Relaxed surfaces of HgSb2O6 (P-31m)

Miller indices refer to the conventional cell with roughly a = 5.3 Å, c = 4.9 Å. A slab's termination, or an adsorbate's site, needn't be the most stable one. Unless it was free, the lattice is the bulk crystal's, which may come from another functional.

A (0001) slab (6 Hg, 36 O and 12 Sb atoms), relaxed in r2SCAN:
54
Lattice="5.2952 0 0 0 9.1715 0 0 0 29.0552" pbc="T T F"
Hg 0.018 0 7.961
O 2.125 0 8.383
O 4.253 1.809 8.419
O 4.253 7.363 8.419
O 1.616 2.806 8.481
O 4.627 4.586 8.549
O 1.616 6.366 8.481
Sb 2.634 1.57 9.58
Sb 0.02 3.096 9.575
Sb 0.02 6.076 9.575
Sb 2.634 7.601 9.58
O 3.371 0 10.571
O 0.934 1.621 10.633
O 0.934 7.551 10.633
O 3.656 2.855 10.683
O 0.732 4.586 10.724
O 3.656 6.317 10.683
Hg 2.67 4.586 12.047
Hg 5.281 0 12.097
O 1.98 0 13.448
O 4.31 1.698 13.447
O 1.665 2.875 13.438
O 4.605 4.586 13.436
O 1.665 6.296 13.438
O 4.31 7.474 13.447
Sb 2.645 1.529 14.536
Sb 0.002 3.057 14.519
Sb 0.002 6.115 14.519
Sb 2.645 7.643 14.536
O 3.338 0 15.62
O 0.983 1.71 15.617
O 3.633 2.888 15.608
O 0.668 4.586 15.607
O 3.633 6.284 15.608
O 0.983 7.461 15.617
Hg 5.272 0 17.008
Hg 2.661 4.586 16.958
O 1.915 0 18.331
O 4.287 1.731 18.372
O 1.713 2.965 18.422
O 1.713 6.206 18.422
O 4.287 7.441 18.372
O 4.571 4.586 18.484
Sb 2.627 1.49 19.48
Sb 0.014 3.015 19.475
Sb 0.014 6.156 19.475
Sb 2.627 7.682 19.48
O 3.316 0 20.506
O 1.032 1.78 20.574
O 3.69 2.777 20.636
O 3.69 6.395 20.636
O 1.032 7.392 20.574
O 0.522 4.586 20.672
Hg 2.629 4.586 21.094

A (0001) slab (3 Hg, 18 O and 6 Sb atoms), relaxed in r2SCAN with the first 9 atoms held:
27
Lattice="5.2952 0 0 -2.6476 4.5858 0 0 0 27.6762" pbc="T T F"
O 1.965 0 12.065
O -0.982 1.701 12.065
O 1.665 2.884 12.065
Sb 2.648 1.529 13.149
Sb 0 3.057 13.149
O 3.331 0 14.232
O 0.982 1.701 14.232
O -1.665 2.884 14.232
Hg 0 0 15.611
O 1.943 0 7.23
O -0.971 1.683 7.23
O 1.676 2.903 7.23
Sb 2.648 1.529 8.213
Sb 0 3.057 8.213
O 3.315 0 9.378
O 0.99 1.715 9.378
O -1.658 2.871 9.378
Hg 0 0 10.537
O 1.923 0 17.132
O -0.961 1.665 17.132
O 1.686 2.921 17.132
Sb 2.648 1.529 18.173
Sb 0 3.057 18.173
O 3.236 0 19.326
O 1.029 1.783 19.326
O -1.618 2.803 19.326
Hg 0 0 20.407
